Relaxed point defects in BaPb2Ti2O7 (Imm2)

Each is one defect in a periodic cell, named by the atoms that it adds and removes. Nearby atoms may have rearranged, and its site needn't be the most stable one. Unless it was free, the lattice is the bulk crystal's, which may come from another functional.

O in place of one Ba atom (Ba8O64Pb18Ti18, charge -1, atomic moments summing to 0.9 μB), loosely relaxed in r2SCAN:
108
Lattice="-11.7122 0 0 0 0 -12.4728 -5.8561 -10.4838 -6.2364" pbc="T T T"
O -13.637 -8.473 -16.846
O -5.88 -8.461 -16.837
O -9.78 -8.364 -16.835
Ba -15.628 -10.479 -16.656
Ba -11.738 -10.471 -16.66
Ba -7.783 -10.474 -16.723
Pb -3.892 -6.571 -16.328
O -5.814 -6.538 -14.857
O -9.758 -6.314 -14.871
O -9.65 -10.134 -14.834
O -7.839 -8.361 -14.756
O -11.695 -8.343 -14.758
O -13.714 -6.559 -14.835
O -5.925 -10.481 -14.671
O -15.618 -8.521 -14.706
Ti -5.857 -8.451 -14.486
Ti -13.631 -8.503 -14.432
Ti -9.792 -8.112 -14.45
Pb -13.723 -3.866 -14.267
Pb -9.76 -3.866 -14.331
Pb -5.831 -3.872 -14.281
O -7.819 -3.916 -12.767
O -5.899 -8.466 -12.674
O -9.709 -8.286 -12.661
O -11.751 -3.916 -12.746
O -3.907 -3.923 -12.749
O -5.862 -2.004 -12.661
O -13.689 -8.418 -12.64
O -9.774 -1.972 -12.646
O -1.981 -1.992 -12.639
Ti -11.715 -2.028 -12.43
Ti -7.829 -2.023 -12.436
Ti -3.928 -2.011 -12.358
Pb -11.772 -6.646 -12.153
Pb -7.813 -6.582 -12.129
Pb -3.892 -6.592 -12.141
O -13.686 -6.519 -10.673
O -15.628 -8.476 -10.598
O -7.823 -8.486 -10.597
O -11.718 -8.431 -10.557
O -5.871 -6.561 -10.643
O -9.743 -6.53 -10.6
O -11.743 -2.001 -10.598
O -7.803 -2.021 -10.609
O -13.701 -10.479 -10.475
O -3.95 -2.015 -10.53
Ti -13.641 -8.547 -10.373
Ti -9.798 -8.453 -10.355
Ti -5.876 -8.484 -10.339
Pb -13.575 -3.93 -10.208
Pb -6.039 -3.913 -10.184
Pb -9.772 -3.887 -10.085
O -3.881 -4.163 -8.649
O -7.908 -3.96 -8.62
O -11.772 -3.921 -8.638
O -13.668 -8.483 -8.54
O -9.768 -8.489 -8.532
O -5.87 -8.499 -8.518
O -5.883 -2.236 -8.538
O -9.794 -1.992 -8.485
O -2.053 -1.992 -8.498
Ba -11.707 -10.474 -8.368
O -7.796 -0.021 -8.446
Ba -15.63 -10.48 -8.349
Ba -7.836 -10.473 -8.334
Ti -3.902 -2.376 -8.235
Ti -11.731 -2.007 -8.244
Ti -7.778 -1.989 -8.191
Pb -11.748 -6.604 -8.056
Pb -7.83 -6.58 -8.052
Pb -3.905 -6.639 -8.105
O -4.545 -0.397 -7.755
O -9.759 -6.527 -6.569
O -13.67 -6.571 -6.549
O -5.868 -6.558 -6.55
O -13.651 -10.479 -6.356
O -5.88 -10.47 -6.355
O -15.622 -8.506 -6.415
O -11.714 -8.464 -6.445
O -7.825 -8.472 -6.418
O -3.843 -2.35 -6.401
O -7.858 -2.078 -6.404
O -11.755 -2.017 -6.436
O -9.783 -10.482 -6.305
Ba -9.733 -0.002 -6.273
Ba -2.031 -0.004 -6.267
Ti -13.68 -8.473 -6.199
Ti -5.856 -8.454 -6.199
Ti -9.771 -8.421 -6.178
Pb -9.748 -3.888 -5.902
Pb -5.85 -3.866 -5.881
Pb -13.706 -3.941 -5.839
O -11.684 -3.927 -4.365
O -7.883 -3.937 -4.392
O -3.897 -4.018 -4.328
O -5.867 -2.083 -4.303
O -9.779 -1.98 -4.342
O -1.963 -2.035 -4.345
O -3.882 -0.047 -4.259
O -0.031 0 -4.296
Ti -11.727 -2.018 -4.087
Ti -7.792 -1.988 -4.121
Ti -3.939 -1.968 -4.112
Pb -11.847 -6.586 -3.934
Pb -7.722 -6.583 -3.941
O -11.739 -1.983 -2.261
O -7.815 -1.995 -2.285
O -3.912 -2.016 -2.278

O in place of one Ti atom (Ba9O64Pb18Ti17, charge +2), loosely relaxed in r2SCAN:
108
Lattice="-11.7122 0 0 0 0 -12.4728 -5.8561 -10.4838 -6.2364" pbc="T T T"
O -5.819 -8.215 -17.085
Ba -7.767 -10.45 -16.801
O -9.859 -8.497 -16.784
Ba -15.66 -10.418 -16.721
O -13.594 -8.424 -16.729
Pb -3.85 -6.499 -16.261
O -9.656 -6.444 -15.051
O -7.732 -8.395 -14.975
O -5.827 -6.493 -14.939
O -15.665 -8.436 -14.75
O -13.659 -10.425 -14.701
O -5.871 -10.357 -14.73
Ti -9.701 -8.454 -14.65
O -13.761 -6.497 -14.743
O -9.728 -10.346 -14.643
O -11.663 -8.353 -14.616
Ti -13.654 -8.486 -14.515
Ti -5.886 -8.476 -14.426
Pb -9.758 -3.999 -14.312
Pb -13.652 -3.915 -14.299
Pb -5.852 -4.006 -14.241
O -7.85 -4.75 -12.908
O -11.731 -4.132 -12.852
O -9.39 -8.204 -12.78
O -3.926 -4.047 -12.796
O -13.698 -8.502 -12.687
O -6.051 -8.426 -12.641
O -9.689 -2.281 -12.607
O -5.929 -2.201 -12.625
O -1.967 -2.166 -12.602
O -11.652 -0.351 -12.578
Ba -11.71 -10.468 -12.541
Ti -11.692 -2.135 -12.38
Ti -3.908 -2.044 -12.411
Ti -7.814 -1.875 -12.433
Pb -11.713 -6.523 -12.317
Pb -3.841 -6.506 -12.343
Pb -7.916 -6.664 -11.997
O -13.651 -6.496 -10.864
O -6.077 -6.457 -10.86
O -11.696 -8.441 -10.664
O -9.675 -6.49 -10.698
O -15.64 -8.373 -10.644
O -7.83 -2.07 -10.598
O -3.898 -2.059 -10.571
O -13.675 -10.464 -10.486
O -9.783 -10.419 -10.517
O -5.848 -10.41 -10.489
O -7.84 -8.454 -10.493
Ti -13.659 -8.424 -10.461
O -11.702 -2.154 -10.525
Ti -5.831 -8.5 -10.436
Ba -5.84 -0.006 -10.415
Ti -9.808 -8.516 -10.307
Pb -13.686 -3.869 -10.167
Pb -5.881 -3.896 -10.151
Pb -9.708 -3.837 -10.15
O -13.678 -8.304 -8.635
O -5.817 -8.241 -8.637
O -7.788 -3.9 -8.591
O -3.9 -3.928 -8.579
O -9.822 -8.399 -8.506
O -11.74 -3.951 -8.461
O -9.765 -1.958 -8.502
O -5.845 -1.955 -8.518
O -1.959 -1.953 -8.52
Ba -15.689 -10.449 -8.276
Ti -11.721 -2.086 -8.282
Ti -3.901 -2.099 -8.299
Ti -7.802 -2.042 -8.292
Pb -7.776 -6.865 -8.119
Pb -3.849 -6.835 -8.101
Pb -11.705 -6.507 -8.073
O -11.746 -8.605 -6.492
O -15.35 -8.45 -6.517
O -8.057 -8.475 -6.513
O -11.722 -1.962 -6.457
O -7.76 -2.007 -6.451
O -3.95 -2.031 -6.451
O -10.013 -6.488 -6.365
O -13.445 -6.444 -6.41
Ba -9.75 -0.02 -6.297
Ba -1.982 -0.038 -6.289
Ti -9.85 -8.352 -6.142
Ti -13.583 -8.286 -6.08
O -5.859 -6.573 -6.06
Pb -13.659 -3.885 -6.014
Pb -9.744 -3.898 -6.007
O -5.843 -7.915 -5.903
Pb -5.883 -3.725 -5.949
O -11.702 -3.93 -4.505
O -7.845 -3.934 -4.417
O -3.894 -3.945 -4.397
O -9.759 -1.973 -4.359
O -5.867 -2.005 -4.356
O -1.959 -1.971 -4.351
Ti -11.714 -2.065 -4.12
Ti -3.885 -2.069 -4.072
Ti -7.849 -2.005 -4.05
Pb -11.681 -6.499 -3.901
Pb -7.755 -6.453 -3.868
O -11.712 -2.071 -2.316
O -3.906 -2.005 -2.272
O -7.836 -2.044 -2.216
Ba -5.864 -0.014 -2.123
Ba -1.9 -0.017 -2.006
O -3.962 -0.159 -0.104
O -7.816 -0.083 -0.059

O in place of one Ti atom (Ba9O64Pb18Ti17, charge -2), loosely relaxed in r2SCAN:
108
Lattice="-11.7122 0 0 0 0 -12.4728 -5.8561 -10.4838 -6.2364" pbc="T T T"
Ba -7.81 -10.463 -16.781
Ba -15.697 -10.377 -16.81
O -13.624 -8.43 -16.797
O -9.816 -8.434 -16.752
O -6.262 -8.336 -16.681
Pb -11.699 -6.58 -16.263
Pb -7.8 -6.471 -16.201
Pb -3.823 -6.424 -16.209
O -15.642 -8.446 -14.834
O -5.814 -6.478 -14.773
O -13.72 -10.477 -14.737
O -5.876 -10.409 -14.748
O -11.747 -8.566 -14.72
O -7.833 -8.417 -14.666
O -13.608 -6.559 -14.722
O -9.97 -6.566 -14.608
Ti -13.663 -8.524 -14.515
Ti -9.769 -8.516 -14.487
Ti -5.847 -8.486 -14.49
Pb -13.654 -3.897 -14.294
Pb -9.754 -3.913 -14.303
Pb -5.867 -3.913 -14.284
O -11.696 -4.12 -12.882
O -7.78 -4.035 -12.815
O -3.946 -4.042 -12.816
O -9.785 -8.574 -12.668
O -13.719 -8.548 -12.683
O -5.822 -8.517 -12.674
O -9.749 -2.16 -12.685
O -1.969 -2.174 -12.661
O -5.865 -2.092 -12.685
O -11.708 -0.313 -12.61
Pb -11.652 -6.539 -12.392
Ti -11.714 -2.095 -12.417
Ti -7.816 -2.007 -12.448
Ti -3.925 -2.026 -12.449
Pb -7.803 -6.536 -12.295
Pb -3.899 -6.526 -12.298
O -13.725 -6.531 -10.755
O -9.762 -6.53 -10.815
O -5.857 -6.507 -10.831
O -7.807 -8.482 -10.65
O -15.627 -8.479 -10.567
O -11.715 -8.502 -10.621
O -11.714 -2.118 -10.571
O -3.91 -2.076 -10.62
O -7.844 -2.039 -10.623
Ti -13.63 -8.419 -10.467
Ti -5.854 -8.415 -10.458
Ba -5.868 -0.017 -10.46
Ti -9.737 -8.407 -10.411
Pb -13.711 -3.894 -10.154
Pb -9.707 -3.892 -10.148
Pb -5.863 -3.94 -10.116
O -7.834 -3.908 -8.662
O -13.635 -8.362 -8.618
O -9.755 -8.383 -8.595
O -5.879 -8.316 -8.637
O -11.717 -3.97 -8.562
O -3.911 -3.933 -8.646
O -9.785 -1.982 -8.573
O -1.953 -2.008 -8.567
O -5.867 -1.989 -8.55
O -3.889 -0.009 -8.485
Ba -11.707 -10.462 -8.387
Ba -15.667 -10.456 -8.33
Ba -7.758 -10.441 -8.304
Ti -11.713 -2.088 -8.337
Ti -7.827 -2.03 -8.321
Ti -3.906 -2.042 -8.315
Pb -15.472 -6.864 -8.129
Pb -11.63 -6.589 -8.093
Pb -7.508 -6.807 -7.733
O -15.342 -8.495 -6.597
O -11.689 -8.57 -6.518
O -8.007 -8.52 -6.466
O -13.491 -6.489 -6.511
O -11.72 -1.998 -6.509
O -7.815 -2.002 -6.499
O -3.916 -2.016 -6.491
O -9.879 -6.5 -6.413
Ba -9.77 -0.034 -6.297
Ba -5.862 -0.022 -6.294
Ba -1.951 -0.025 -6.306
Ti -13.588 -8.353 -6.155
Ti -9.8 -8.351 -6.117
Pb -13.639 -3.909 -6.009
Pb -9.743 -3.911 -5.995
Pb -5.817 -3.817 -5.922
O -6.1 -6.432 -5.676
O -5.501 -7.72 -5.282
O -11.709 -3.944 -4.538
O -7.798 -3.908 -4.512
O -3.904 -3.917 -4.494
O -9.767 -2.018 -4.387
O -5.851 -2.02 -4.387
O -1.949 -2.022 -4.392
O -11.719 -0.02 -4.276
O -7.814 -0.025 -4.3
O -3.893 -0.03 -4.28
Ti -11.717 -2.021 -4.136
Ti -7.829 -1.993 -4.113
Ti -3.872 -1.978 -4.097
O -11.724 -2.087 -2.325
O -7.828 -1.998 -2.296
O -3.877 -2.005 -2.282
O -7.787 -0.103 -0.121
O -3.92 -0.12 -0.106

O in place of one Ti atom (Ba9O64Pb18Ti17, charge -4), relaxed in r2SCAN:
108
Lattice="-11.7122 0 0 0 0 -12.4728 -5.8561 -10.4838 -6.2364" pbc="T T T"
Ba -7.716 -10.378 -16.775
O -13.624 -8.458 -16.787
O -9.764 -8.448 -16.807
Ba -15.684 -10.45 -16.741
O -5.858 -8.346 -16.435
Pb -7.782 -6.678 -16.315
Pb -11.696 -6.613 -16.304
O -11.707 -8.609 -14.747
O -7.859 -8.529 -14.661
O -9.871 -6.585 -14.728
O -15.605 -8.439 -14.621
O -13.439 -6.563 -14.617
Ti -9.781 -8.499 -14.459
Ti -13.666 -8.42 -14.496
Ti -5.828 -8.443 -14.527
O -6.094 -6.496 -14.422
Pb -13.704 -3.983 -14.313
Pb -9.751 -3.952 -14.288
Pb -5.809 -3.977 -14.314
O -11.72 -4.137 -12.874
O -7.721 -4.011 -12.827
O -3.965 -4.041 -12.822
O -13.625 -8.57 -12.667
O -9.745 -2.183 -12.652
O -1.965 -2.198 -12.666
O -5.854 -2.039 -12.698
O -5.898 -8.551 -12.591
O -9.797 -8.549 -12.636
O -11.717 -0.33 -12.591
Ti -7.796 -2.054 -12.456
Pb -7.629 -6.57 -12.383
Ti -11.72 -2.13 -12.41
Ti -3.894 -2.019 -12.441
Pb -11.733 -6.568 -12.287
Pb -3.896 -6.583 -12.275
O -5.828 -6.485 -10.844
O -13.641 -6.585 -10.725
O -11.724 -8.594 -10.56
O -15.604 -8.485 -10.632
O -7.823 -8.459 -10.55
O -9.89 -6.559 -10.605
O -11.72 -2.133 -10.568
O -7.802 -2.04 -10.637
O -3.886 -2.049 -10.616
O -5.869 -10.48 -10.489
Ti -5.844 -8.509 -10.504
Ba -5.84 -0.012 -10.459
Ti -13.629 -8.505 -10.392
Ti -9.759 -8.393 -10.349
Pb -9.726 -3.96 -10.091
Pb -13.671 -3.894 -10.121
Pb -5.852 -3.946 -10.091
O -5.821 -8.33 -8.676
O -7.81 -3.924 -8.658
O -11.699 -4.005 -8.576
O -3.87 -3.933 -8.648
O -9.776 -2.033 -8.573
O -1.928 -2.023 -8.568
O -13.693 -8.511 -8.541
O -9.793 -8.477 -8.511
O -5.851 -2.005 -8.528
O -7.852 -0.043 -8.504
O -3.88 -0.037 -8.485
O -11.7 -0.038 -8.42
Ba -7.749 -10.446 -8.283
Ti -11.71 -2.042 -8.289
Ti -7.824 -1.991 -8.319
Ti -3.886 -2.01 -8.322
Ba -15.708 -10.427 -8.248
Pb -15.498 -6.795 -8.185
Pb -7.566 -6.829 -8.076
Pb -11.688 -6.539 -8.072
O -5.624 -5.995 -7.003
O -7.954 -8.393 -6.465
O -13.497 -6.535 -6.521
O -11.711 -2.042 -6.463
O -7.855 -1.987 -6.491
O -3.862 -1.99 -6.497
O -11.709 -8.603 -6.447
O -9.983 -6.479 -6.413
O -15.494 -8.297 -6.347
Ba -9.766 -0.017 -6.301
Ba -5.86 -0.025 -6.279
Ba -1.951 -0.018 -6.284
Ti -13.602 -8.444 -6.155
Ti -9.768 -8.328 -6.187
Pb -13.718 -3.915 -5.959
Pb -9.73 -3.914 -5.967
Pb -5.872 -3.723 -6.007
O -6.104 -6.075 -5.597
Pb -4.188 -6.858 -4.453
O -11.687 -3.973 -4.469
O -3.899 -3.882 -4.52
O -7.9 -3.879 -4.418
O -9.794 -1.975 -4.363
O -1.929 -2.028 -4.369
O -5.877 -1.961 -4.272
O -3.869 -0.054 -4.272
O -7.853 -0.022 -4.288
Ti -11.709 -2.078 -4.109
Ti -3.886 -1.986 -4.078
Ti -7.846 -2.004 -4.049
O -11.707 -2.095 -2.299
O -3.849 -2.018 -2.262
O -7.882 -1.968 -2.239
Ba -5.845 -0.001 -2.123
O -3.858 -0.111 -0.112
O -7.862 -0.041 -0.104

O in place of one Ti atom (Ba9O64Pb18Ti17, charge -6), loosely relaxed in r2SCAN:
108
Lattice="-11.7122 0 0 0 0 -12.4728 -5.8561 -10.4838 -6.2364" pbc="T T T"
Ba -15.689 -10.382 -16.779
Ba -7.746 -10.347 -16.788
O -13.575 -8.506 -16.822
O -9.874 -8.501 -16.839
O -5.895 -8.226 -16.42
Pb -11.702 -6.659 -16.307
O -11.722 -8.627 -14.747
O -7.867 -8.537 -14.655
O -9.916 -6.592 -14.699
O -15.63 -8.454 -14.607
O -13.458 -6.586 -14.624
Ti -9.778 -8.483 -14.478
Ti -13.679 -8.442 -14.517
Ti -5.851 -8.378 -14.5
Pb -5.813 -4.093 -14.433
Pb -13.672 -3.99 -14.31
Pb -9.756 -3.96 -14.307
O -6.108 -6.529 -14.155
O -11.717 -4.135 -12.858
O -3.847 -4.081 -12.816
O -7.808 -4.047 -12.849
O -13.626 -8.593 -12.686
O -9.818 -8.563 -12.654
O -9.759 -2.166 -12.691
O -1.946 -2.18 -12.693
O -5.845 -2.074 -12.657
O -5.89 -8.659 -12.575
O -11.719 -0.304 -12.606
Ti -7.792 -2.067 -12.477
Ti -3.898 -2.058 -12.468
Ti -11.717 -2.109 -12.43
Pb -11.728 -6.604 -12.299
Pb -3.869 -6.579 -12.289
Pb -7.684 -6.508 -12.345
O -5.834 -6.52 -10.863
O -13.626 -6.603 -10.749
O -7.831 -2.063 -10.66
O -11.715 -8.615 -10.59
O -15.609 -8.51 -10.628
O -7.84 -8.485 -10.575
O -9.936 -6.571 -10.58
O -11.726 -2.109 -10.584
O -3.871 -2.076 -10.639
O -5.886 -10.482 -10.474
Ti -5.847 -8.5 -10.538
Ba -5.849 -0.038 -10.49
Ti -13.621 -8.527 -10.402
Ti -9.747 -8.399 -10.335
Pb -13.682 -3.904 -10.142
Pb -9.745 -3.949 -10.11
Pb -5.864 -3.919 -10.108
O -5.84 -8.35 -8.677
O -3.905 -3.952 -8.664
O -7.82 -3.922 -8.687
O -13.627 -8.543 -8.577
O -11.71 -4.007 -8.622
O -9.785 -2.033 -8.601
O -5.865 -2.005 -8.581
O -1.947 -2.041 -8.596
O -9.783 -8.502 -8.507
O -3.886 -0.055 -8.51
O -11.717 -0.049 -8.488
O -7.868 -0.048 -8.531
Ba -15.68 -10.449 -8.296
Ba -7.755 -10.439 -8.293
Ti -11.72 -1.997 -8.349
Ti -7.83 -2.009 -8.32
Ti -3.902 -2.017 -8.327
Pb -3.856 -6.756 -8.109
Pb -11.691 -6.579 -8.13
Pb -7.305 -6.81 -7.832
O -5.459 -6.26 -6.582
O -11.7 -8.646 -6.52
O -15.423 -8.49 -6.478
O -13.506 -6.558 -6.549
O -11.724 -2.009 -6.515
O -7.871 -1.984 -6.508
O -3.869 -1.981 -6.52
O -7.95 -8.399 -6.393
O -10.024 -6.496 -6.404
Ba -5.862 -0.069 -6.297
Ba -9.767 -0.016 -6.33
Ba -1.972 -0.007 -6.304
Ti -13.602 -8.453 -6.193
Ti -9.81 -8.336 -6.203
Pb -13.62 -3.89 -6.03
Pb -9.825 -3.916 -6.044
Pb -5.842 -3.98 -5.901
Pb -4.245 -6.689 -4.557
O -3.735 -3.87 -4.614
O -11.692 -3.946 -4.519
O -8.116 -3.873 -4.483
O -1.911 -1.982 -4.41
O -9.826 -1.908 -4.394
O -5.881 -2.065 -4.284
O -3.894 -0.079 -4.286
O -7.832 -0.043 -4.322
O -5.914 -5.283 -4.057
Ti -11.706 -2.031 -4.118
Ti -7.862 -2.043 -4.119
Ti -3.861 -2.01 -4.127
Pb -7.697 -6.619 -3.981
O -11.719 -2.088 -2.308
O -3.827 -2.065 -2.304
O -7.886 -2.02 -2.297
Ba -5.839 -0.061 -2.154
O -7.817 -0.113 -0.144
O -3.85 -0.146 -0.147

O in place of one Ti atom (Ba9O64Pb18Ti17, charge -1, atomic moments summing to 0.9 μB), loosely relaxed in r2SCAN:
108
Lattice="-11.7122 0 0 0 0 -12.4728 -5.8561 -10.4838 -6.2364" pbc="T T T"
Ba -7.804 -10.464 -16.772
Ba -15.676 -10.408 -16.801
O -13.616 -8.449 -16.789
O -9.816 -8.442 -16.753
O -6.193 -8.294 -16.839
Pb -11.696 -6.581 -16.278
Pb -7.887 -6.449 -16.2
Pb -3.756 -6.406 -16.159
O -5.821 -6.511 -14.868
O -5.872 -10.385 -14.775
O -15.642 -8.45 -14.834
O -13.708 -10.468 -14.727
O -9.747 -10.482 -14.714
O -11.743 -8.535 -14.709
O -7.818 -8.414 -14.726
O -9.909 -6.562 -14.66
O -13.64 -6.534 -14.734
Ti -13.665 -8.554 -14.52
Ti -9.765 -8.522 -14.492
Ti -5.852 -8.488 -14.471
Pb -13.642 -3.882 -14.286
Pb -9.763 -3.904 -14.289
Pb -5.859 -3.9 -14.258
O -11.693 -4.113 -12.857
O -7.783 -4.024 -12.778
O -3.942 -4.022 -12.779
O -9.766 -8.562 -12.672
O -13.71 -8.54 -12.692
O -5.832 -8.51 -12.676
O -9.745 -2.155 -12.675
O -1.963 -2.163 -12.659
O -5.857 -2.075 -12.681
O -11.708 -0.302 -12.591
Pb -11.667 -6.54 -12.376
Ti -11.709 -2.082 -12.393
Ti -7.807 -2.011 -12.436
Ti -3.917 -2.024 -12.435
Pb -7.808 -6.533 -12.279
Pb -3.876 -6.53 -12.275
O -13.708 -6.529 -10.776
O -9.751 -6.521 -10.819
O -5.863 -6.503 -10.808
O -15.625 -8.481 -10.588
O -11.707 -8.497 -10.617
O -7.809 -8.473 -10.649
O -3.892 -2.053 -10.607
O -7.844 -2.033 -10.61
Ti -13.635 -8.43 -10.457
O -11.712 -2.118 -10.549
Ba -5.862 -0.027 -10.455
Ti -9.741 -8.409 -10.431
Ti -5.85 -8.425 -10.446
Pb -13.707 -3.897 -10.151
Pb -9.71 -3.88 -10.156
Pb -5.85 -3.946 -10.122
O -7.825 -3.919 -8.654
O -13.653 -8.371 -8.616
O -9.722 -8.364 -8.605
O -5.885 -8.319 -8.634
O -3.904 -3.931 -8.646
O -9.775 -1.985 -8.557
O -1.953 -1.996 -8.554
O -11.721 -3.97 -8.543
O -5.862 -1.99 -8.542
Ba -11.702 -10.471 -8.387
Ba -15.671 -10.473 -8.316
Ba -7.75 -10.452 -8.288
Ti -11.713 -2.099 -8.327
Ti -7.815 -2.051 -8.315
Ti -3.903 -2.049 -8.307
Pb -15.49 -6.861 -8.092
Pb -11.665 -6.586 -8.069
Pb -7.694 -6.861 -7.913
O -15.358 -8.517 -6.574
O -11.693 -8.573 -6.525
O -8.011 -8.514 -6.47
O -13.502 -6.507 -6.498
O -11.719 -1.988 -6.501
O -7.805 -2.012 -6.493
O -3.919 -2.031 -6.48
O -9.911 -6.503 -6.41
Ba -9.766 -0.038 -6.3
Ba -5.858 -0.029 -6.294
Ba -1.949 -0.034 -6.305
Ti -13.591 -8.384 -6.144
Ti -9.802 -8.369 -6.113
Pb -13.646 -3.92 -6.001
Pb -9.75 -3.914 -5.996
Pb -5.827 -3.811 -5.909
O -6.163 -6.488 -5.821
O -5.489 -7.602 -5.321
O -3.902 -3.952 -4.472
O -11.703 -3.944 -4.528
O -7.815 -3.914 -4.485
O -9.764 -2.009 -4.378
O -5.848 -2.026 -4.385
O -1.949 -2.032 -4.377
O -7.809 -0.016 -4.298
O -3.892 -0.035 -4.283
O -0.01 -0.016 -4.28
Ti -11.71 -2.024 -4.132
Ti -7.831 -1.998 -4.107
Ti -3.872 -1.978 -4.098
O -11.723 -2.096 -2.315
O -7.813 -2.008 -2.291
O -3.888 -2.015 -2.284
O -7.78 -0.096 -0.114
O -3.915 -0.101 -0.102

O in place of one Ti atom (Ba9O64Pb18Ti17, charge -3, atomic moments summing to 0.9 μB), loosely relaxed in r2SCAN:
108
Lattice="-11.7122 0 0 0 0 -12.4728 -5.8561 -10.4838 -6.2364" pbc="T T T"
Ba -7.708 -10.392 -16.785
O -13.64 -8.458 -16.785
O -9.78 -8.467 -16.798
O -5.832 -8.337 -16.438
Pb -7.698 -6.68 -16.285
Pb -11.689 -6.613 -16.311
O -9.854 -6.586 -14.753
O -11.707 -8.605 -14.745
O -7.855 -8.525 -14.678
O -13.464 -6.577 -14.666
O -15.593 -8.435 -14.645
Ti -9.778 -8.494 -14.475
Ti -5.828 -8.518 -14.54
Ti -13.644 -8.446 -14.482
O -6.108 -6.465 -14.483
Pb -13.707 -3.98 -14.318
Pb -5.8 -3.983 -14.343
Pb -9.785 -3.947 -14.31
O -11.707 -4.137 -12.885
O -7.714 -3.997 -12.809
O -3.978 -4.028 -12.828
O -13.628 -8.561 -12.657
O -9.743 -2.171 -12.665
O -1.969 -2.195 -12.672
O -5.858 -2.011 -12.692
O -9.801 -8.538 -12.646
O -5.895 -8.522 -12.611
O -11.716 -0.333 -12.596
Ti -7.794 -2.106 -12.468
Pb -7.616 -6.579 -12.409
Ti -11.725 -2.132 -12.409
Ti -3.903 -2.015 -12.446
Pb -11.729 -6.553 -12.267
Pb -3.909 -6.576 -12.293
O -5.819 -6.476 -10.857
O -13.661 -6.572 -10.721
O -15.609 -8.479 -10.639
O -7.825 -8.443 -10.582
O -9.892 -6.554 -10.631
O -11.722 -2.141 -10.567
O -3.879 -2.056 -10.619
O -7.814 -2.034 -10.648
O -5.86 -10.473 -10.498
O -11.735 -8.574 -10.539
Ti -5.839 -8.493 -10.501
Ba -9.841 -0.009 -10.515
Ba -5.844 -0.029 -10.458
Ti -13.65 -8.482 -10.395
Ti -9.763 -8.403 -10.388
Pb -9.725 -3.962 -10.099
Pb -5.849 -3.97 -10.084
Pb -13.704 -3.888 -10.125
O -5.853 -8.319 -8.681
O -7.823 -3.926 -8.658
O -11.703 -3.999 -8.553
O -3.876 -3.937 -8.634
O -9.781 -2.024 -8.562
O -1.928 -2.017 -8.557
O -13.751 -8.47 -8.535
O -9.737 -8.458 -8.536
O -5.854 -2.008 -8.526
O -7.848 -0.038 -8.498
O -3.882 -0.04 -8.487
Ba -11.699 -10.47 -8.363
O -11.701 -0.005 -8.413
Ba -7.739 -10.463 -8.286
Ba -15.719 -10.435 -8.259
Ti -11.711 -2.089 -8.279
Ti -7.825 -1.998 -8.319
Ti -3.886 -2 -8.315
Pb -7.748 -6.904 -8.154
Pb -15.511 -6.81 -8.101
Pb -11.714 -6.549 -8.045
O -5.842 -6.118 -6.924
O -11.713 -8.547 -6.472
O -7.953 -8.391 -6.462
O -13.548 -6.503 -6.537
O -11.708 -2.036 -6.457
O -7.836 -1.99 -6.49
O -3.879 -1.985 -6.489
O -9.931 -6.486 -6.449
O -13.721 -10.459 -6.346
O -15.506 -8.271 -6.302
Ba -9.761 -0.026 -6.293
Ba -5.855 -0.006 -6.274
Ba -1.954 -0.02 -6.282
Ti -13.618 -8.499 -6.163
Ti -9.766 -8.35 -6.16
Pb -13.708 -3.944 -5.962
Pb -9.704 -3.933 -5.961
Pb -5.853 -3.655 -6.006
O -5.908 -6.065 -5.533
O -11.69 -3.976 -4.469
O -3.88 -3.877 -4.495
O -7.851 -3.88 -4.44
O -9.78 -1.989 -4.357
O -1.923 -2.008 -4.359
Pb -4.02 -6.924 -4.261
O -5.866 -1.961 -4.297
O -7.848 -0.015 -4.276
O -3.873 -0.035 -4.277
Ti -11.709 -2.078 -4.121
Ti -3.869 -1.984 -4.078
Ti -7.844 -1.999 -4.045
O -11.698 -2.105 -2.307
O -3.854 -2.001 -2.261
O -7.867 -1.959 -2.236
O -3.865 -0.091 -0.11
